Relaxed crystal structures

ScF3 (P4/mbm), relaxed in r2SCAN:
{"group": "P4/mbm", "cell": {"a": 5.678, "c": 4.03}, "sites": [["Sc", "2a", 0, 0, 0], ["F", "2b", 0, 0, 0.5], ["F", "4g", 0.2278, 0.7278, 0]]}

BeScF5 (I-4), relaxed in r2SCAN:
{"group": "I-4", "cell": {"a": 6.476, "c": 4.047}, "sites": [["Sc", "2a", 0, 0, 0], ["Be", "2c", 0, 0.5, 0.25], ["F", "2b", 0, 0, 0.5], ["F", "8g", 0.046, 0.3073, 0.0342]]}
